Relaxed point defects in SbEr2Rb3S6 (C2/m)

Each is one defect in a periodic cell, named by the atoms that it adds and removes. Nearby atoms may have rearranged, and its site needn't be the most stable one. Unless it was free, the lattice is the bulk crystal's, which may come from another functional.

Rb in place of one S atom (Er8Rb13S23Sb4, charge -1), loosely relaxed in r2SCAN:
48
Lattice="-5.8404 -6.0687 7.6239 -5.8404 6.0687 7.6239 -8.1763 -6.0687 -7.6244" pbc="T T T"
Rb -7.832 -5.519 -5.659
Rb -9.623 -3.931 -3.477
S -11.631 -7.924 -1.519
S -8.12 -6.042 -1.48
S -11.786 -3.992 -1.365
S -8.074 -2.04 -1.432
Sb -10.573 -6.088 -0.006
Er -7.047 -4.044 0.043
Sb -6.92 -0.055 -0.021
Er -3.38 -2.045 0.064
Er -10.575 -2.027 0.155
S -12.839 -6.281 1.347
S -9.433 -8.167 1.401
S -5.867 -1.99 1.416
S -9.223 -3.946 1.546
S -9.782 0.194 1.512
S -12.722 -2.365 1.691
S -2.651 -0.043 1.654
Rb -4.608 -3.818 3.54
Rb -14.889 -6.039 3.666
Rb -8.273 -1.735 3.658
Rb -15.188 -2.041 3.812
Rb -8.252 2.004 3.757
Rb -11.589 -8.146 3.873
Rb -8.068 -6.073 3.942
Rb -11.475 -4.218 3.868
Rb -4.85 0.12 3.874
Rb -11.509 -0.242 4.141
S -16.878 -6.244 5.956
S -7.512 -3.654 5.968
S -13.92 -3.956 6.073
S -7.169 3.793 6.128
S -7.076 0.034 6.182
S -10.549 -6.121 6.277
S -10.552 -2.067 6.331
S -10.512 1.943 6.257
Sb -5.287 -5.153 6.434
Er -16.266 -4.055 7.277
Er -5.928 -2.028 7.321
Er -12.88 -2.021 7.688
Sb -9.389 -0.006 7.668
Er -5.881 2.092 7.658
Er -9.324 -4.044 7.826
S -11.749 0.011 9.111
S -8.118 2.019 9.139
S -11.698 -3.938 9.169
S -7.911 -2.192 9.187
Rb -10.56 -1.846 11.573

Rb in place of one S atom (Er8Rb13S23Sb4, charge +2, atomic moments summing to 0.6 μB), loosely relaxed in r2SCAN:
48
Lattice="-5.8404 -6.0687 7.6239 -5.8404 6.0687 7.6239 -8.1763 -6.0687 -7.6244" pbc="T T T"
Rb -9.548 -4.151 -3.636
S -8.195 -2.082 -1.486
S -8.157 -6.118 -1.435
S -11.786 -4.059 -1.417
S -11.815 -8.305 -1.302
Sb -10.565 -6.124 0.009
Er -7.095 -4.056 -0.013
Er -3.457 -2.083 0.045
Er -10.554 -2.033 -0.019
Sb -6.852 -0.047 0.072
S -9.422 -8.231 1.398
S -12.932 -6.201 1.396
S -9.372 -4.08 1.434
S -12.878 -2.061 1.439
S -9.562 0.064 1.436
S -5.824 -2.062 1.461
S -2.326 -0.034 1.455
Rb -12.543 -9.686 1.876
Rb -11.604 -4.081 3.723
Rb -8.253 -1.993 3.723
Rb -8.249 1.995 3.708
Rb -15.172 -6.101 3.765
Rb -8.159 -6.092 3.834
Rb -4.714 -4.113 3.826
Rb -15.238 -2.017 3.802
Rb -4.662 -0.053 3.82
Rb -11.662 -0.25 3.963
Rb -11.53 -7.749 4.143
S -13.806 -4.019 5.993
S -7.118 0.136 6.03
S -17.438 -6.07 6.135
S -7.073 -3.976 6.132
S -7.155 3.872 6.084
S -10.513 -2.065 6.24
S -10.589 1.992 6.17
S -10.441 -6.02 6.335
Er -15.965 -4.147 7.26
Er -6.116 -1.765 7.307
Sb -5.872 -6.069 7.613
Er -12.815 -2.048 7.637
Sb -9.472 0.073 7.635
Er -5.915 2.072 7.609
Er -9.271 -4.005 7.714
S -11.637 -4.05 9.126
S -7.989 -2.122 9.14
S -11.747 -0.008 9.068
S -8.192 2.027 9.13
Rb -10.528 -2 11.469

Rb in place of one S atom (Er8Rb13S23Sb4, charge -2, atomic moments summing to 0.5 μB), relaxed in r2SCAN:
48
Lattice="-5.8404 -6.0687 7.6239 -5.8404 6.0687 7.6239 -8.1763 -6.0687 -7.6244" pbc="T T T"
Rb -7.9 -5.606 -5.735
Rb -9.58 -3.908 -3.531
S -11.633 -7.932 -1.513
S -8.103 -6.026 -1.508
S -11.766 -3.971 -1.405
S -8.085 -2.043 -1.428
Sb -10.572 -6.091 -0.003
Er -14.027 -3.997 0.029
Er -7.024 -4.046 0.042
Sb -6.978 -0.056 -0.014
Er -10.547 -2.034 0.122
Er -3.411 -2.032 0.05
S -9.397 -8.108 1.416
S -12.812 -6.197 1.355
S -5.894 -1.989 1.436
S -9.218 -3.959 1.546
S -9.627 0.134 1.483
S -12.673 -2.38 1.684
S -2.708 -0.041 1.675
Rb -4.581 -3.784 3.551
Rb -14.869 -6.049 3.674
Rb -8.265 -1.775 3.708
Rb -11.598 -8.114 3.822
Rb -15.179 -2.043 3.827
Rb -8.274 2.003 3.772
Rb -8.061 -6.068 3.946
Rb -11.493 -4.211 3.896
Rb -4.879 0.126 3.894
Rb -11.484 -0.161 4.083
S -16.867 -6.236 5.948
S -7.505 -3.667 6.011
S -13.989 -3.949 6.116
S -7.189 3.761 6.132
S -7.037 -0.007 6.22
S -10.544 -6.111 6.264
S -10.557 -2.054 6.302
S -10.502 1.973 6.259
Sb -5.291 -5.196 6.366
Er -16.386 -4.065 7.388
Er -5.864 -2.114 7.429
Er -12.899 -2.008 7.664
Sb -9.347 -0.037 7.671
Er -9.37 -4.06 7.81
S -11.733 0.018 9.107
S -8.103 2.028 9.134
S -11.732 -3.92 9.17
S -8.003 -2.15 9.176
Rb -10.56 -1.844 11.559

Rb in place of one Er atom (Er7Rb13S24Sb4, charge -2), relaxed in r2SCAN:
48
Lattice="-5.8404 -6.0687 7.6239 -5.8404 6.0687 7.6239 -8.1763 -6.0687 -7.6244" pbc="T T T"
Rb -9.324 -4.074 -3.85
S -11.38 -8.106 -1.609
S -8.058 -6.062 -1.481
S -11.716 -4.013 -1.51
S -8.211 -2.061 -1.506
Sb -14.016 -12.09 0.004
Sb -10.563 -6.088 -0.042
Er -7.012 -4.029 -0.001
Er -10.489 -2.051 -0.009
Er -3.515 -2.051 0.008
S -9.349 -8.123 1.42
S -12.775 -2.042 1.424
S -9.338 -0.024 1.429
S -12.699 -5.804 1.546
S -9.276 -3.955 1.48
S -5.8 -2.061 1.5
S -2.379 -0.008 1.482
S -12.64 -10.359 1.584
Rb -15.009 -1.991 3.747
Rb -11.736 -8.063 3.764
Rb -8.309 -6.154 3.752
Rb -15.159 -6.084 3.77
Rb -4.689 -4.073 3.849
Rb -8.289 2.091 3.768
Rb -11.565 -3.974 3.857
Rb -8.119 -1.992 3.86
Rb -11.545 -0.087 3.871
Rb -4.694 -0.015 3.852
S -7.214 -4.289 6.035
S -17.475 -6.077 6.144
S -7.154 0.262 6.076
S -10.517 -6.092 6.198
S -13.972 -4.056 6.152
S -10.505 -2.055 6.208
S -10.58 2.114 6.151
S -7.076 4.027 6.192
Sb -12.849 -6.063 7.624
Er -16.341 -4.058 7.6
Er -9.347 -4.058 7.647
Er -12.848 -2.01 7.624
Rb -5.842 -2.048 7.626
Er -5.843 2.05 7.624
Sb -9.288 -0.024 7.667
S -11.72 -4.059 9.092
S -11.796 0.01 9.102
S -8.142 2.053 9.136
S -8.475 -2.038 9.237
Rb -10.684 -1.99 11.499

Er in place of one S atom (Er9Rb12S23Sb4, charge +1, atomic moments summing to 1.1 μB), loosely relaxed in r2SCAN:
48
Lattice="-5.8404 -6.0687 7.6239 -5.8404 6.0687 7.6239 -8.1763 -6.0687 -7.6244" pbc="T T T"
Rb -9.383 -4.02 -3.701
S -11.792 -8.071 -1.419
S -8.169 -6.07 -1.404
S -11.79 -4.066 -1.421
S -8.401 -1.998 -1.214
Er -7.082 -4.018 0.037
Er -10.741 -2.156 -0.029
Sb -0.117 0.001 0.046
Sb -10.59 -6.069 0.087
Er -3.52 -2.066 0.149
Er -7.453 -0.003 0.629
S -12.948 -10.157 1.502
S -9.403 -8.142 1.499
S -12.889 -6.068 1.506
S -9.399 -3.992 1.492
S -12.948 -1.97 1.489
S -5.948 -2.001 1.584
S -2.392 -0.003 1.607
Rb -8.002 -6.062 3.603
Rb -11.685 -3.714 3.619
Rb -11.694 -8.385 3.651
Rb -15.153 -6.073 3.922
Rb -4.726 -4.089 3.88
Rb -15.22 -2.053 3.925
Rb -11.681 0.005 3.886
Rb -4.706 0.001 3.896
Rb -8.262 -2.084 3.991
Rb -8.265 2.089 3.994
Sb -11.96 -6.02 5.798
S -9.584 -6.095 6.1
S -7.01 -0.001 6.23
S -17.522 -6.066 6.294
S -7.047 -3.955 6.26
S -10.614 -2.113 6.258
S -10.612 2.11 6.26
S -7.039 3.954 6.264
S -14.253 -4.074 6.415
Er -16.587 -3.908 7.606
Er -12.925 -2.054 7.664
Er -5.932 -2.008 7.702
Sb -9.423 -0.007 7.689
Er -5.927 2.006 7.701
Er -9.372 -4.026 7.757
S -11.693 -0.002 9.057
S -11.793 -4.07 9.213
S -8.22 -2.006 9.171
S -8.21 1.99 9.179
Rb -10.568 -1.979 11.502

Er in place of one S atom (Er9Rb12S23Sb4, charge +3), loosely relaxed in r2SCAN:
48
Lattice="-5.8404 -6.0687 7.6239 -5.8404 6.0687 7.6239 -8.1763 -6.0687 -7.6244" pbc="T T T"
Rb -9.332 -4.029 -3.834
Rb -10.034 -8.072 -3.188
S -8.036 -2.042 -1.57
S -8.089 -6.009 -1.516
S -11.667 -4.005 -1.533
S -12.193 -8.993 -0.554
Er -10.342 -2.053 -0.186
Er -6.938 -4.006 -0.116
Sb -10.384 -5.951 -0.013
Er -13.858 -3.949 0.11
Er -3.512 -1.944 0.129
S -9.286 -4.167 1.334
S -9.245 -8.065 1.386
S -12.809 -6.05 1.354
S -5.855 -2.019 1.446
S -9.329 -0.041 1.43
S -12.314 -2.293 1.517
Sb -14.386 -0.745 1.609
S -2.813 0.18 1.619
Rb -11.621 -8.068 3.694
Rb -14.965 -5.984 3.697
Rb -4.653 -3.993 3.658
Rb -8.286 -1.913 3.72
Rb -8.178 2.133 3.737
Rb -8.131 -6.087 3.813
Rb -11.653 -0.001 3.812
Rb -4.924 0.077 3.844
Rb -11.501 -4.149 3.857
S -17.134 -6.08 5.961
S -13.819 -3.927 6.013
S -7.209 -3.753 6.006
S -7.047 0.331 6.131
S -10.402 -6.085 6.171
S -10.496 -1.898 6.158
S -10.431 2.143 6.153
S -6.711 4.553 6.774
Er -5.321 -5.21 6.917
Er -15.819 -4.17 7.546
Er -6.2 -1.636 7.525
Sb -12.656 -6.087 7.565
Er -9.417 -3.916 7.615
Er -12.761 -1.942 7.575
Sb -9.423 0.189 7.627
S -11.693 -3.96 9.047
S -8.144 -2.018 9.137
S -11.701 0.088 9.058
S -8.094 2.158 9.116
Rb -10.491 -1.992 11.404

Er in place of one S atom (Er9Rb12S23Sb4, charge +5), loosely relaxed in r2SCAN:
48
Lattice="-5.8404 -6.0687 7.6239 -5.8404 6.0687 7.6239 -8.1763 -6.0687 -7.6244" pbc="T T T"
Rb -9.43 -4.208 -3.877
S -8.304 -2.45 -1.509
S -11.772 -7.97 -1.415
S -11.773 -4.162 -1.419
S -8.219 -6.065 -1.313
Er -3.434 -2.135 -0.069
Er -10.664 -2.428 0.022
Sb -0.146 0.004 0.026
Sb -10.559 -6.063 0.115
Er -7.024 -4.163 0.098
Sb -6.432 0.001 0.63
S -2.323 0.002 1.279
S -12.871 -10.128 1.438
S -12.871 -2.003 1.435
S -12.966 -6.066 1.533
S -9.304 -8.163 1.596
S -9.306 -3.967 1.597
S -5.683 -2.018 1.659
Rb -15.491 -6.066 3.374
Rb -15.27 -1.855 3.746
Rb -11.735 -8.164 3.803
Rb -11.735 -3.967 3.804
Rb -8.277 -6.063 3.884
Rb -8.225 -1.962 3.915
Rb -11.814 0.003 3.884
Rb -4.604 0.003 3.942
Rb -8.226 1.967 3.916
Rb -4.603 -4.146 3.989
S -7.067 -3.99 6.133
S -14.145 -3.61 6.118
S -7.067 3.998 6.133
Er -14.326 -6.065 6.165
S -10.6 -2.013 6.22
S -7.04 0.002 6.219
S -10.602 2.02 6.218
S -10.805 -6.068 6.325
S -16.817 -6.067 6.546
Er -9.275 -3.931 7.554
Er -16.504 -3.638 7.649
Sb -9.391 0.006 7.596
Er -5.929 -2.007 7.671
Er -12.863 -1.897 7.723
Er -5.93 2.011 7.67
S -8.229 -2.123 9.08
S -8.227 2.129 9.083
S -11.719 0.005 9.209
S -11.523 -4.047 9.284
Rb -10.444 -1.916 11.611

Er in place of one S atom (Er9Rb12S23Sb4, charge -1), loosely relaxed in r2SCAN:
48
Lattice="-5.8404 -6.0687 7.6239 -5.8404 6.0687 7.6239 -8.1763 -6.0687 -7.6244" pbc="T T T"
Rb -9.332 -4.15 -3.895
S -8.059 -2.315 -1.688
S -11.688 -8.084 -1.58
S -11.685 -4.049 -1.58
S -8.112 -6.062 -1.42
Er -10.151 -2.284 -0.275
Er -13.893 -8.001 0.009
Sb -10.32 -6.069 -0.043
Er -13.891 -4.131 0.008
Er -6.84 -3.995 -0.018
Er -3.654 -2.036 0
Er -11.956 0.004 1.031
S -9.199 -8.021 1.408
S -12.785 -6.066 1.442
S -9.196 -4.11 1.399
S -2.394 -0.001 1.426
Sb -9.167 0.004 1.505
S -12.717 -9.802 1.582
S -12.72 -2.33 1.584
S -5.674 -2.252 1.564
Rb -8.006 -6.066 3.699
Rb -15.174 -1.915 3.732
Rb -4.788 0.002 3.679
Rb -4.493 -4.154 3.791
Rb -8.029 -2.13 3.815
Rb -8.029 2.138 3.815
Rb -11.482 -7.961 3.869
Rb -14.941 -6.065 3.869
Rb -11.483 -4.172 3.869
Rb -11.653 0.005 4.205
S -13.899 -3.751 5.933
S -17.338 -6.062 6.143
S -10.159 -6.066 6.109
S -7.007 -4.041 6.134
S -10.403 -2.056 6.145
S -6.889 0.003 6.146
S -10.4 2.062 6.137
S -7.01 4.048 6.136
Sb -6.411 -6.064 7.378
Er -15.987 -3.772 7.351
Er -9.488 -4.031 7.625
Er -12.692 -2.068 7.605
Sb -9.234 0.007 7.677
S -8.041 -2.026 9.042
S -11.564 -0.002 9.036
S -8.038 2.036 9.042
S -11.512 -3.808 9.184
Rb -10.331 -1.91 11.417

Er in place of one S atom (Er9Rb12S23Sb4, charge -3, atomic moments summing to 1.2 μB), loosely relaxed in r2SCAN:
48
Lattice="-5.8404 -6.0687 7.6239 -5.8404 6.0687 7.6239 -8.1763 -6.0687 -7.6244" pbc="T T T"
Er -8.306 -5.742 -6.393
Rb -9.498 -4.314 -3.183
S -4.97 -3.586 -1.626
S -11.471 -7.872 -1.498
S -8.168 -1.932 -1.379
S -11.788 -3.856 -1.316
S -8.047 -6.111 -1.238
Er -3.505 -2.08 -0.065
Er -6.964 -3.953 0.044
Sb -10.488 -6.049 0.118
Er -10.519 -1.928 0.133
S -12.855 -6.105 1.363
S -9.433 -8.073 1.546
S -5.898 -1.925 1.479
S -9.592 0.189 1.528
S -9.259 -3.862 1.581
S -12.813 -2.011 1.601
S -15.112 -9.262 1.694
S -2.629 -0.162 1.676
Rb -15.296 -6.451 3.29
Rb -12.152 -8.45 3.428
Rb -4.453 -3.632 3.486
Rb -11.662 -4.211 3.837
Rb -8.32 -1.696 3.757
Rb -8.172 -6.036 3.934
Rb -15.054 -2.107 3.896
Rb -4.755 0.164 3.93
Rb -8.325 2.02 3.924
Rb -11.526 -0.065 4.152
S -16.828 -6.115 5.949
S -7.524 -3.642 5.964
Sb -5.24 -5.088 6.171
S -13.938 -3.926 6.219
S -6.911 -0.023 6.184
S -7.151 3.892 6.162
S -10.658 -2.221 6.292
S -10.514 -5.943 6.365
Er -5.718 -2.113 7.286
Er -16.326 -4.033 7.462
Sb -12.794 -6.061 7.614
Er -5.924 2.08 7.635
Sb -9.402 -0.418 7.701
Er -12.859 -2.023 7.832
Er -9.274 -3.903 7.899
S -8.105 2.058 9.079
S -11.692 0.077 9.159
S -11.62 -3.864 9.336
Rb -10.551 -1.797 11.606

Er in place of one S atom (Er9Rb12S23Sb4, charge +2, atomic moments summing to 0.6 μB), loosely relaxed in r2SCAN:
48
Lattice="-5.8404 -6.0687 7.6239 -5.8404 6.0687 7.6239 -8.1763 -6.0687 -7.6244" pbc="T T T"
Rb -9.616 -3.87 -3.306
S -11.699 -8.155 -1.44
S -8.126 -6.077 -1.391
S -8.142 -1.98 -1.352
S -11.828 -4.019 -1.332
Er -3.582 -2.245 -0.126
Sb -10.531 -6.089 0.027
Er -7.049 -4.052 0.04
Er -10.52 -2.018 0.051
Sb -6.92 -0.021 0.061
S -9.387 -8.185 1.424
S -12.906 -6.129 1.392
S -12.889 -1.96 1.369
S -9.45 0.049 1.433
S -9.344 -4.025 1.474
S -5.746 -2.034 1.467
S -1.659 0.5 1.582
Sb -13.518 -10.308 1.77
Rb -8.186 1.988 3.715
Rb -15.126 -6.076 3.78
Rb -8.239 -6.095 3.756
Rb -11.664 -4.078 3.782
Rb -4.634 -4.063 3.77
Rb -8.181 -1.972 3.753
Rb -15.139 -1.938 3.802
Rb -4.553 0.026 3.797
Rb -11.687 -8.003 3.888
Rb -11.632 -0.148 3.911
S -6.997 -4.034 6.026
S -17.432 -6.087 6.09
S -13.946 -4.026 6.118
S -7.045 0.086 6.078
S -10.591 1.987 6.128
S -7.112 3.95 6.076
S -10.494 -2.055 6.197
S -10.385 -6.085 6.322
Er -16.166 -4.071 7.44
Er -5.922 -1.857 7.364
Er -9.241 -3.959 7.595
Sb -9.383 -0.034 7.639
Er -12.824 -2.044 7.653
Er -5.896 2.028 7.669
S -8.066 -1.975 9.024
S -11.532 -4.015 9.094
S -11.701 -0.018 9.083
S -8.186 2.094 9.108
Rb -10.465 -2.031 11.382
Er -11.634 -0.187 14.819

Er in place of one S atom (Er9Rb12S23Sb4, charge +4, atomic moments summing to 0.7 μB), loosely relaxed in r2SCAN:
48
Lattice="-5.8404 -6.0687 7.6239 -5.8404 6.0687 7.6239 -8.1763 -6.0687 -7.6244" pbc="T T T"
Rb -9.334 -4.023 -3.796
Rb -9.976 -8.046 -3.197
S -8.071 -6.01 -1.51
S -11.676 -3.987 -1.524
S -8.069 -2.024 -1.545
S -12.178 -8.999 -0.495
Er -10.365 -2.043 -0.16
Er -6.973 -4.001 -0.106
Sb -10.394 -5.957 -0.012
Er -13.874 -4 0.047
Er -3.549 -1.986 0.089
S -12.798 -6.047 1.332
S -9.332 -4.153 1.341
S -9.248 -8.055 1.386
S -5.856 -2.015 1.438
Sb -14.428 -0.768 1.41
S -9.364 -0.054 1.446
S -12.445 -2.32 1.578
S -2.789 0.072 1.678
Rb -4.589 -3.964 3.607
Rb -11.637 -8.068 3.698
Rb -14.941 -5.958 3.683
Rb -8.27 -1.918 3.713
Rb -8.179 2.139 3.736
Rb -8.15 -6.068 3.799
Rb -11.65 -0.018 3.828
Rb -11.475 -4.153 3.88
Rb -4.946 0.079 3.869
S -17.103 -6.072 5.944
S -13.79 -3.908 6.016
S -7.209 -3.749 6
S -7.097 0.298 6.132
S -10.396 -6.074 6.204
S -10.444 -1.854 6.223
S -10.452 2.089 6.163
S -6.723 4.557 6.656
Er -5.277 -5.164 6.825
Er -15.791 -4.172 7.55
Er -6.208 -1.649 7.536
Sb -12.661 -6.098 7.575
Er -12.773 -1.936 7.6
Sb -9.456 0.15 7.639
Er -9.387 -3.923 7.659
S -11.66 -3.969 9.051
S -11.721 0.099 9.067
S -7.987 2.304 9.139
S -8.129 -2.051 9.165
Rb -10.485 -1.98 11.4

Er in place of one S atom (Er9Rb12S23Sb4, charge -2, atomic moments summing to 0.5 μB), loosely relaxed in r2SCAN:
48
Lattice="-5.8404 -6.0687 7.6239 -5.8404 6.0687 7.6239 -8.1763 -6.0687 -7.6244" pbc="T T T"
Er -8.531 -6.107 -6.902
Rb -9.585 -4.425 -3.231
S -4.929 -3.646 -1.601
S -11.479 -7.869 -1.449
S -8.204 -1.969 -1.398
S -8.058 -6.109 -1.274
S -11.788 -3.823 -1.296
Er -6.982 -3.964 0.037
Er -3.583 -2.067 -0.023
Sb -10.481 -6.047 0.127
Er -10.48 -1.923 0.151
S -12.865 -6.109 1.39
S -5.963 -1.905 1.452
S -14.994 -9.506 1.649
S -9.422 -8.059 1.551
S -9.261 -3.859 1.59
S -12.826 -1.963 1.641
S -9.502 0.194 1.55
S -2.724 -0.195 1.74
Rb -15.367 -6.6 3.21
Rb -4.411 -3.445 3.393
Rb -12.058 -8.277 3.567
Rb -8.319 -1.73 3.803
Rb -8.137 -6.009 3.928
Rb -11.673 -4.188 3.859
Rb -15.095 -2.174 3.908
Rb -4.821 0.178 3.958
Rb -8.25 2.135 3.99
Rb -11.585 -0.011 4.088
S -16.767 -6.101 5.957
Sb -5.097 -4.962 6.033
S -7.517 -3.699 6.008
S -13.923 -3.894 6.236
S -6.933 -0.005 6.207
S -10.493 -5.944 6.343
S -10.648 -2.193 6.273
S -7.074 4.102 6.393
Er -5.742 -2.104 7.314
Er -16.255 -4.036 7.495
Sb -12.803 -6.061 7.594
Sb -9.396 -0.409 7.7
Er -5.895 2.035 7.695
Er -12.834 -2.008 7.833
Er -9.3 -3.899 7.918
S -8.099 2.022 9.07
S -11.686 0.094 9.151
S -11.634 -3.862 9.342
Rb -10.591 -1.763 11.64

Er in place of one Rb atom (Er9Rb11S24Sb4, charge +2), loosely relaxed in r2SCAN:
48
Lattice="-5.8404 -6.0687 7.6239 -5.8404 6.0687 7.6239 -8.1763 -6.0687 -7.6244" pbc="T T T"
Rb -9.319 -4.126 -3.791
S -8.128 -2.021 -1.632
S -11.709 -8.04 -1.411
S -8.23 -6.069 -1.4
S -11.708 -4.1 -1.414
Er -10.448 -2.011 -0.183
Sb -10.364 -6.068 -0.025
Er -7.012 -3.975 0.007
Er -3.541 -2.03 0.001
Sb -0.089 -0.001 0.026
Er -14.034 -8.084 0.052
Er -14.03 -4.055 0.05
S -12.815 -10.185 1.348
S -12.814 -1.954 1.348
S -9.391 -0.002 1.298
S -9.286 -8.218 1.399
S -9.287 -3.921 1.4
S -5.814 -2.024 1.439
S -2.232 0 1.4
S -13.221 -6.069 1.832
Er -15.403 -6.071 3.322
Rb -11.669 -0.002 3.745
Rb -11.574 -8.126 3.773
Rb -8.176 -6.07 3.804
Rb -11.572 -4.014 3.773
Rb -15.158 -1.942 3.833
Rb -8.18 -1.923 3.789
Rb -4.68 -0.002 3.831
Rb -8.181 1.92 3.789
Rb -4.848 -4.009 3.875
S -16.982 -6.068 5.594
S -13.968 -4.05 5.994
S -10.41 -6.069 6.203
S -7.128 -3.892 6.231
S -10.512 -1.982 6.197
S -10.512 1.979 6.199
S -7.129 3.891 6.232
S -6.976 -0.001 6.251
Er -16.29 -4.061 7.443
Sb -12.881 -6.074 7.534
Er -9.38 -4.04 7.624
Er -12.851 -2.094 7.63
Sb -9.452 -0.003 7.603
S -11.764 0 9.025
S -11.655 -4.049 9.06
S -8.13 -1.937 9.372
S -8.128 1.934 9.37
Rb -10.687 -2.061 11.5

Sb in place of one S atom (Er8Rb12S23Sb5, charge -1), loosely relaxed in r2SCAN:
48
Lattice="-5.8404 -6.0687 7.6239 -5.8404 6.0687 7.6239 -8.1763 -6.0687 -7.6244" pbc="T T T"
Rb -9.544 -4.082 -3.708
S -11.69 -8.086 -1.501
S -8.189 -2.058 -1.469
S -8.129 -6.078 -1.441
S -11.753 -4.016 -1.447
Sb -10.529 -6.088 -0.003
Er -7.02 -4.041 -0.01
Er -3.47 -2.058 -0.046
Er -10.516 -2.039 -0.019
Sb -6.994 -0.033 0.011
Sb -13.936 -12.015 0.111
S -9.295 -8.089 1.437
S -12.877 -6.025 1.403
S -12.82 -2.059 1.435
S -9.324 -0.026 1.385
S -2.37 -0.02 1.433
S -9.321 -4.018 1.468
S -5.82 -2.049 1.457
Sb -12.805 -10.084 1.727
Rb -15.12 -6.099 3.778
Rb -8.136 -6.072 3.841
Rb -11.646 -4.07 3.789
Rb -4.664 -4.071 3.826
Rb -15.148 -1.957 3.775
Rb -8.184 -1.991 3.794
Rb -4.691 0.01 3.797
Rb -8.301 1.946 3.753
Rb -11.589 -7.905 3.908
Rb -11.572 -0.182 3.92
S -7.165 3.837 6.039
S -17.389 -6.062 6.135
S -13.966 -3.996 6.106
S -7.061 -3.941 6.131
S -7.01 0.026 6.138
S -10.427 -6.037 6.199
S -10.512 -2.081 6.208
S -10.587 2.046 6.162
Er -16.267 -4.04 7.534
Er -9.317 -4.04 7.646
Er -12.842 -2.038 7.625
Er -5.894 -1.97 7.559
Sb -9.357 0.001 7.645
Er -5.901 2.067 7.571
S -11.663 -4.025 9.102
S -8.193 -1.999 9.084
S -11.708 0.005 9.074
S -8.166 2.042 9.113
Rb -10.565 -1.982 11.475

Sb in place of one Rb atom (Er8Rb11S24Sb5, charge +4), loosely relaxed in r2SCAN:
48
Lattice="-5.8404 -6.0687 7.6239 -5.8404 6.0687 7.6239 -8.1763 -6.0687 -7.6244" pbc="T T T"
Rb -9.345 -4.026 -3.744
S -11.66 -8.108 -1.414
S -8.223 -6.069 -1.374
S -11.66 -4.031 -1.413
S -8.216 -1.99 -1.436
Sb -10.301 -6.07 0.003
Er -10.484 -2.038 -0.009
Er -3.574 -1.947 -0.038
Sb -13.982 0.002 0.021
Er -7.018 -3.958 0.064
S -12.955 -10.231 1.387
S -12.956 -1.906 1.387
S -9.384 -0.001 1.439
S -2.157 -0.001 1.381
S -9.326 -8.143 1.483
S -9.325 -3.996 1.48
S -5.73 -2.075 1.469
S -13.152 -6.07 1.638
Sb -15.344 -6.073 2.741
Rb -11.744 -8.091 3.825
Rb -8.151 -6.07 3.78
Rb -4.626 -4.088 3.82
Rb -11.743 -4.048 3.824
Rb -8.103 -2.019 3.8
Rb -11.708 -0.001 3.804
Rb -4.562 -0.001 3.797
Rb -8.104 2.017 3.799
Rb -15.186 -2.046 3.881
S -6.93 -0.001 6.129
S -10.456 -6.07 6.168
S -14.055 -4.083 6.188
S -10.515 -2.034 6.163
S -10.514 2.033 6.16
S -17.725 -6.068 6.273
S -6.938 -4.172 6.262
S -6.938 4.171 6.263
Er -5.802 -2.022 7.499
Sb -9.575 0 7.455
Er -5.802 2.02 7.5
Sb -12.984 -6.071 7.614
Er -9.415 -4.124 7.586
Er -16.322 -4.031 7.615
Er -12.863 -2.115 7.689
S -11.699 -0.003 9.003
S -11.571 -3.996 9.093
S -8.063 -1.957 9.144
S -8.063 1.952 9.146
Rb -10.466 -1.983 11.444

Sb in place of one Rb atom (Er8Rb11S24Sb5, charge +2), loosely relaxed in r2SCAN:
48
Lattice="-5.8404 -6.0687 7.6239 -5.8404 6.0687 7.6239 -8.1763 -6.0687 -7.6244" pbc="T T T"
Rb -9.364 -4.04 -3.861
S -8.301 -1.924 -1.58
S -11.703 -8.126 -1.46
S -8.131 -6.066 -1.478
S -11.703 -4.007 -1.457
Er -3.504 -2.113 -0.089
Sb -10.613 -6.069 -0.032
Er -6.977 -4.141 -0.005
Er -10.55 -2.078 0.112
Sb -6.8 0.001 0.171
S -12.88 -10.109 1.436
S -9.292 -8.13 1.421
S -12.875 -6.067 1.406
S -9.292 -4.003 1.416
S -12.879 -2.024 1.434
S -5.814 -2.009 1.447
S -9.395 0.005 1.424
S -2.292 0 1.361
Rb -11.705 -8.04 3.747
Rb -11.703 -4.094 3.747
Rb -8.23 -6.067 3.787
Rb -4.639 -4.07 3.78
Rb -15.205 -2.022 3.763
Rb -8.212 -1.983 3.799
Rb -11.688 0.003 3.79
Rb -4.631 0.002 3.839
Rb -8.211 1.987 3.802
Sb -15.073 -6.068 4.789
S -17.208 -6.063 5.998
S -14.143 -4.141 6.047
S -7.053 -4.021 6.121
S -10.592 -2.082 6.122
S -10.592 2.088 6.119
S -7.052 4.025 6.122
S -10.489 -6.068 6.211
S -6.977 0.001 6.161
Er -9.344 -3.954 7.535
Sb -6.044 -6.066 7.604
Er -5.845 -2.027 7.629
Er -12.821 -1.923 7.621
Sb -9.217 0.004 7.617
Er -5.846 2.031 7.629
Er -16.393 -3.982 7.738
S -8.169 -2.007 9.049
S -11.655 -4.055 9.072
S -11.734 0.002 9.066
S -8.168 2.013 9.052
Rb -10.478 -1.99 11.405
